Relaxed structures: I4/mmm In(101) on Pm-3m YPd3(110)

10 cells of In(101) on 4 of YPd3(110), with [10-1] along [1-10]; the film is strained by +0.2% and −1.2% in the plane and +1.1% along its normal. The learned potential PET-MAD placed the film on the substrate, for up to three pairs of terminations. DFT then relaxed up to 6 Å on each side of the interface, with the rest of the substrate held and the rest of the film rigid, and the same atoms of each slab alone.

The interface (In50Pd48Y16), relaxed in r2SCAN+rVV10:
114
Lattice="0 5.7742 0 -16.3319 0 0 0 0 35.84" pbc="T T F"
Y -12.248 0.006 6.62
Y -8.165 0.006 6.62
Y -4.082 0.006 6.62
Y 0.001 0.006 6.62
Pd -12.248 2.888 6.676
Pd -8.165 2.888 6.676
Pd -4.082 2.888 6.676
Pd 0.001 2.888 6.676
Pd -14.29 1.43 7.935
Pd -10.207 1.43 7.935
Pd -6.124 1.43 7.935
Pd -2.042 1.43 7.935
Pd -14.289 4.348 7.935
Pd -10.206 4.348 7.935
Pd -6.123 4.348 7.935
Pd -2.04 4.348 7.935
Pd -12.247 0.004 9.399
Pd -8.164 0.004 9.399
Pd -4.082 0.004 9.399
Pd 0.001 0.004 9.399
Y -12.251 2.89 9.456
Y -8.168 2.89 9.456
Y -4.085 2.89 9.456
Y -0.002 2.89 9.456
Pd -14.29 1.442 10.876
Pd -10.207 1.442 10.876
Pd -6.124 1.442 10.876
Pd -2.041 1.442 10.876
Pd -14.291 4.334 10.875
Pd -10.208 4.334 10.875
Pd -6.125 4.334 10.875
Pd -2.042 4.334 10.875
Y -12.249 0.002 12.337
Y -8.165 0.003 12.293
Y -4.084 0.005 12.288
Y -0.001 0.003 12.293
Pd -16.323 2.89 12.328
Pd -12.249 2.889 12.289
Pd -8.175 2.89 12.33
Pd -4.083 2.891 12.317
Pd -6.136 1.449 13.75
Pd -2.031 1.449 13.749
Pd -6.136 4.336 13.749
Pd -2.031 4.336 13.748
Pd -14.302 1.438 13.775
Pd -10.196 1.439 13.776
Pd -14.301 4.341 13.771
Pd -10.197 4.341 13.773
Y -12.249 2.886 15.05
Pd -4.081 0.012 15.137
Y -4.082 2.895 15.147
Pd -16.303 0.008 15.186
Pd -8.196 0.008 15.186
Y -16.327 2.892 15.183
Y -8.172 2.892 15.189
Pd -12.25 5.772 15.252
Pd -6.098 1.403 16.595
Pd -2.065 1.405 16.598
Pd -6.09 4.396 16.588
Pd -2.073 4.396 16.589
Pd -14.224 1.413 16.693
Pd -10.278 1.413 16.694
Pd -14.241 4.367 16.67
Pd -10.262 4.368 16.672
In -7.977 0.009 17.909
In -4.083 0.013 17.915
In -0.189 0.008 17.913
In -12.256 2.894 18.184
In -15.578 2.896 18.58
In -8.948 2.897 18.593
In -5.731 2.901 18.756
In -2.467 2.903 18.754
In -13.712 5.739 18.974
In -10.781 5.741 18.979
In -5.655 0.918 21.164
In -2.497 0.918 21.166
In -15.672 0.962 21.22
In -8.816 0.96 21.22
In -7.404 3.913 21.203
In -4.084 3.917 21.217
In -0.76 3.912 21.194
In -13.861 3.669 21.31
In -10.637 3.669 21.318
In -12.249 0.959 21.445
In -13.889 1.486 24.017
In -10.622 1.486 24.017
In -7.356 1.486 24.017
In -4.09 1.486 24.017
In -0.823 1.486 24.017
In -15.522 4.373 24.017
In -12.255 4.373 24.017
In -8.989 4.373 24.017
In -5.723 4.373 24.017
In -2.456 4.373 24.017
In -15.522 2.467 26.678
In -12.255 2.467 26.678
In -8.989 2.467 26.678
In -5.723 2.467 26.678
In -2.456 2.467 26.678
In -13.888 5.354 26.678
In -10.622 5.354 26.678
In -7.356 5.354 26.678
In -4.089 5.354 26.678
In -0.823 5.354 26.678
In -15.522 0.574 29.4
In -12.255 0.574 29.4
In -8.989 0.574 29.4
In -5.723 0.574 29.4
In -2.456 0.574 29.4
In -13.889 3.461 29.4
In -10.622 3.461 29.4
In -7.356 3.461 29.4
In -4.089 3.461 29.4
In -0.823 3.461 29.4

The strained slab of I4/mmm In(101) alone (In50), relaxed in r2SCAN+rVV10:
50
Lattice="0 5.7742 0 -16.3319 0 0 0 0 24" pbc="T T F"
In -13.898 0.089 6.487
In -10.632 0.093 6.482
In -7.364 0.096 6.481
In -4.097 0.096 6.483
In -0.831 0.091 6.489
In -15.527 2.976 6.487
In -12.262 2.978 6.485
In -8.996 2.982 6.479
In -5.728 2.983 6.479
In -2.461 2.981 6.488
In -15.536 1.085 9.289
In -12.268 1.088 9.287
In -9.003 1.094 9.285
In -5.739 1.095 9.284
In -2.473 1.089 9.289
In -13.903 3.972 9.289
In -10.636 3.979 9.286
In -7.372 3.981 9.284
In -4.109 3.98 9.286
In -0.84 3.973 9.29
In -13.907 2.024 11.987
In -10.641 2.024 11.987
In -7.374 2.024 11.987
In -4.108 2.024 11.987
In -0.842 2.024 11.987
In -15.54 4.911 11.987
In -12.274 4.911 11.987
In -9.008 4.911 11.987
In -5.741 4.911 11.987
In -2.475 4.911 11.987
In -13.907 0.119 14.649
In -10.64 0.119 14.649
In -7.374 0.119 14.649
In -4.108 0.119 14.649
In -0.841 0.119 14.649
In -15.54 3.006 14.649
In -12.274 3.006 14.649
In -9.007 3.006 14.649
In -5.741 3.006 14.649
In -2.474 3.006 14.649
In -15.54 1.113 17.37
In -12.274 1.113 17.37
In -9.007 1.113 17.37
In -5.741 1.113 17.37
In -2.475 1.113 17.37
In -13.907 4 17.37
In -10.641 4 17.37
In -7.374 4 17.37
In -4.108 4 17.37
In -0.842 4 17.37

The interface (In50Pd48Y16), relaxed in r2SCAN+rVV10:
114
Lattice="0 5.7742 0 -16.3319 0 0 0 0 38.4" pbc="T T F"
Pd -14.29 1.083 7.444
Pd -10.207 1.083 7.444
Pd -6.125 1.083 7.444
Pd -2.042 1.083 7.444
Y -12.248 2.859 8.541
Y -8.165 2.859 8.541
Y -4.082 2.859 8.541
Y 0.001 2.859 8.541
Pd -12.248 5.712 8.778
Pd -8.165 5.712 8.778
Pd -4.082 5.712 8.778
Pd 0.001 5.712 8.778
Pd -14.291 4.304 10.043
Pd -10.208 4.304 10.043
Pd -6.125 4.304 10.043
Pd -2.042 4.304 10.043
Pd -14.29 1.471 10.111
Pd -10.207 1.471 10.111
Pd -6.124 1.471 10.111
Pd -2.041 1.471 10.111
Y -12.248 0.005 11.547
Y -8.165 0.005 11.547
Y -4.083 0.005 11.547
Y 0 0.005 11.547
Pd -12.249 2.91 11.481
Pd -8.166 2.91 11.481
Pd -4.083 2.91 11.481
Pd 0 2.91 11.481
Pd -14.29 1.444 12.956
Pd -10.207 1.444 12.956
Pd -6.125 1.444 12.956
Pd -2.042 1.444 12.956
Pd -14.29 4.331 12.956
Pd -10.207 4.331 12.956
Pd -6.125 4.331 12.956
Pd -2.042 4.331 12.956
Y -8.171 2.899 14.327
Pd -12.252 0.004 14.4
Pd -8.178 0.017 14.444
Pd -4.096 0.011 14.435
Pd -0.005 0.002 14.4
Y -12.249 2.886 14.364
Y -4.09 2.894 14.361
Y -0.007 2.887 14.378
Pd -10.205 1.477 15.822
Pd -6.164 1.494 15.847
Pd -14.264 4.325 15.827
Pd -10.2 4.35 15.84
Pd -6.17 4.359 15.82
Pd -14.282 1.434 15.869
Pd -2.064 1.426 15.853
Pd -2.078 4.334 15.865
Y -12.145 0.008 17.178
Pd -8.246 2.915 17.208
Y -0.002 5.7 17.151
Y -4.259 0.021 17.254
Y -8.178 0.093 17.323
Pd -12.263 2.862 17.338
Pd -4.125 2.891 17.279
Pd -16.26 2.879 17.354
In -1.992 1.815 18.637
Pd -6.219 4.043 18.599
Pd -10.23 4.179 18.707
Pd -14.239 4.432 18.652
Pd -2.153 4.528 18.758
In -14.31 1.652 18.888
In -11.315 1.989 19.796
In -8.162 2.775 19.949
In -6.078 0.463 20.098
In -4.276 3.128 20.168
In -16.325 3.969 20.273
In -12.333 4.904 20.447
In -9.181 5.702 20.625
In -2.902 0.183 20.937
In -15.086 1.583 21.854
In -12.22 1.705 22.82
In -1.783 2.336 22.758
In -7.388 4.539 22.843
In -5.665 1.567 22.891
In -14.066 4.435 22.921
In -9.006 1.895 22.991
In -4.255 4.338 23.053
In -10.795 4.603 23.1
In -0.724 5.197 23.079
In -14.149 1.24 25.688
In -10.882 1.24 25.688
In -7.616 1.24 25.688
In -4.349 1.24 25.688
In -1.083 1.24 25.688
In -15.782 4.128 25.688
In -12.515 4.128 25.688
In -9.249 4.128 25.688
In -5.983 4.128 25.688
In -2.716 4.128 25.688
In -15.781 0.259 28.35
In -12.515 0.259 28.35
In -9.249 0.259 28.35
In -5.982 0.259 28.35
In -2.716 0.259 28.35
In -14.148 3.146 28.35
In -10.882 3.146 28.35
In -7.615 3.146 28.35
In -4.349 3.146 28.35
In -1.083 3.146 28.35
In -15.782 2.152 31.071
In -12.515 2.152 31.071
In -9.249 2.152 31.071
In -5.982 2.152 31.071
In -2.716 2.152 31.071
In -14.148 5.039 31.071
In -10.882 5.039 31.071
In -7.616 5.039 31.071
In -4.349 5.039 31.071
In -1.083 5.039 31.071

The interface (In50Pd48Y16), relaxed in r2SCAN+rVV10:
114
Lattice="0 5.7742 0 -16.3319 0 0 0 0 36" pbc="T T F"
Pd -14.288 1.4 6.508
Pd -10.205 1.4 6.508
Pd -6.122 1.4 6.508
Pd -2.039 1.4 6.508
Pd -14.29 4.382 6.509
Pd -10.207 4.382 6.509
Pd -6.124 4.382 6.509
Pd -2.041 4.382 6.509
Pd -16.329 0.005 7.814
Pd -12.246 0.005 7.814
Pd -8.163 0.005 7.814
Pd -4.08 0.005 7.814
Y -12.247 2.891 7.764
Y -8.165 2.891 7.764
Y -4.082 2.891 7.764
Y 0.001 2.891 7.764
Pd -14.29 1.462 9.268
Pd -10.207 1.462 9.268
Pd -6.124 1.462 9.268
Pd -2.041 1.462 9.268
Pd -14.29 4.317 9.268
Pd -10.207 4.317 9.268
Pd -6.124 4.317 9.268
Pd -2.041 4.317 9.268
Y -12.248 0.002 10.643
Y -8.165 0.002 10.643
Y -4.082 0.002 10.643
Y 0.001 0.002 10.643
Pd -12.249 2.89 10.689
Pd -8.166 2.89 10.689
Pd -4.083 2.89 10.689
Pd 0 2.89 10.689
Pd -14.297 1.43 12.133
Pd -10.21 1.442 12.119
Pd -6.121 1.442 12.119
Pd -2.034 1.43 12.133
Pd -14.295 4.333 12.123
Pd -10.209 4.346 12.129
Pd -6.122 4.346 12.129
Pd -2.037 4.333 12.123
Y -12.255 2.885 13.527
Y -8.165 2.912 13.491
Y -4.077 2.885 13.527
Y 0 2.861 13.511
Pd -12.257 5.773 13.524
Pd -4.074 5.773 13.524
Pd -8.166 0.03 13.589
Pd 0 5.747 13.605
Pd -14.325 1.401 15.041
Pd -2.007 1.401 15.041
Pd -10.204 1.511 15
Pd -6.127 1.51 15.001
Pd -14.305 4.261 15.015
Pd -2.027 4.26 15.016
Pd -10.185 4.377 15.015
Pd -6.146 4.377 15.015
Y -12.249 0.013 16.22
Y -4.082 0.013 16.221
Y -8.166 0.156 16.384
Y 0.001 5.572 16.413
Pd -8.166 2.977 16.465
Pd -0.001 2.747 16.555
Pd -12.283 2.894 16.579
Pd -4.049 2.893 16.58
In -10.227 3.984 17.909
In -6.106 3.985 17.91
In -14.29 1.738 18.022
In -2.042 1.733 18.024
In -11.206 1.261 18.944
In -5.125 1.262 18.945
In -13.395 4.512 18.857
In -2.946 4.506 18.859
In -8.167 1.946 19.082
In -0.004 3.776 19.222
In -8.173 4.93 20.323
In -13.19 2.281 21.298
In -3.158 2.284 21.305
In -11.25 5.17 21.531
In -5.101 5.17 21.531
In -0.008 2.03 21.597
In -9.855 2.371 21.632
In -6.494 2.369 21.635
In -14.615 5.182 21.599
In -1.734 5.185 21.6
In -13.076 0.297 24.237
In -9.809 0.297 24.237
In -6.543 0.297 24.237
In -3.277 0.297 24.237
In -0.01 0.297 24.237
In -14.709 3.184 24.237
In -11.443 3.184 24.237
In -8.176 3.184 24.237
In -4.91 3.184 24.237
In -1.643 3.184 24.237
In -14.709 1.279 26.898
In -11.442 1.279 26.898
In -8.176 1.279 26.898
In -4.91 1.279 26.898
In -1.643 1.279 26.898
In -13.075 4.166 26.898
In -9.809 4.166 26.898
In -6.543 4.166 26.898
In -3.276 4.166 26.898
In -0.01 4.166 26.898
In -13.076 2.272 29.62
In -9.809 2.272 29.62
In -6.543 2.272 29.62
In -3.277 2.272 29.62
In -0.01 2.272 29.62
In -14.709 5.16 29.62
In -11.443 5.16 29.62
In -8.176 5.16 29.62
In -4.91 5.16 29.62
In -1.643 5.16 29.62
